Relaxed crystal structures

GdAuSn (P63mc), relaxed in PBE:
{"group": "P6_3mc", "cell": {"a": 4.736, "c": 7.546}, "sites": [["Gd", "2a", 0, 0, 0], ["Au", "2b", "1/3", "2/3", 0.3215], ["Sn", "2b", "1/3", "2/3", 0.7233]]}

TiAuIn (P63/mmc), relaxed in r2SCAN:
{"group": "P6_3/mmc", "cell": {"a": 4.663, "c": 5.998}, "sites": [["Ti", "2a", 0, 0, 0], ["Au", "2c", "1/3", "2/3", 0.25], ["In", "2d", "1/3", "2/3", 0.75]]}

Sc2MnAu3 (C2/m), relaxed in r2SCAN:
{"group": "C2/m", "cell": {"a": 8.843, "b": 4.529, "c": 5.567, "beta": 92.19}, "sites": [["Sc", "4i", 0.3101, 0, 0.2843], ["Mn", "2a", 0, 0, 0], ["Au", "2c", 0, 0, 0.5], ["Au", "4i", 0.3772, 0, 0.786]]}

Sc2Au3Zn (C2/m), no spin, relaxed in r2SCAN:
{"group": "C2/m", "cell": {"a": 9.022, "b": 4.434, "c": 5.505, "beta": 93.16}, "sites": [["Sc", "4i", 0.3053, 0, 0.274], ["Zn", "2a", 0, 0, 0], ["Au", "2c", 0, 0, 0.5], ["Au", "4i", 0.3824, 0, 0.7821]]}

HfAuIn (P63/mmc), relaxed in r2SCAN:
{"group": "P6_3/mmc", "cell": {"a": 4.717, "c": 6.162}, "sites": [["Hf", "2a", 0, 0, 0], ["Au", "2c", "1/3", "2/3", 0.25], ["In", "2d", "1/3", "2/3", 0.75]]}

TiAuIn (P63/mmc), no spin, relaxed in r2SCAN:
{"group": "P6_3/mmc", "cell": {"a": 4.654, "c": 5.897}, "sites": [["Ti", "2a", 0, 0, 0], ["Au", "2c", "1/3", "2/3", 0.25], ["In", "2d", "1/3", "2/3", 0.75]]}

TiAuIn (Cmcm), relaxed in r2SCAN:
{"group": "Cmcm", "cell": {"a": 4.724, "b": 7.969, "c": 5.998}, "sites": [["Ti", "4a", 0, 0, 0], ["Au", "4c", 0, 0.3277, 0.25], ["In", "4c", 0, 0.6646, 0.25]]}

TiAuIn (P-62m), relaxed in r2SCAN:
{"group": "P-62m", "cell": {"a": 7.756, "c": 3.247}, "sites": [["Ti", "3g", 0.625, 0, 0.5], ["In", "3f", 0.293, 0, 0], ["Au", "2c", "1/3", "2/3", 0], ["Au", "1b", 0, 0, 0.5]]}
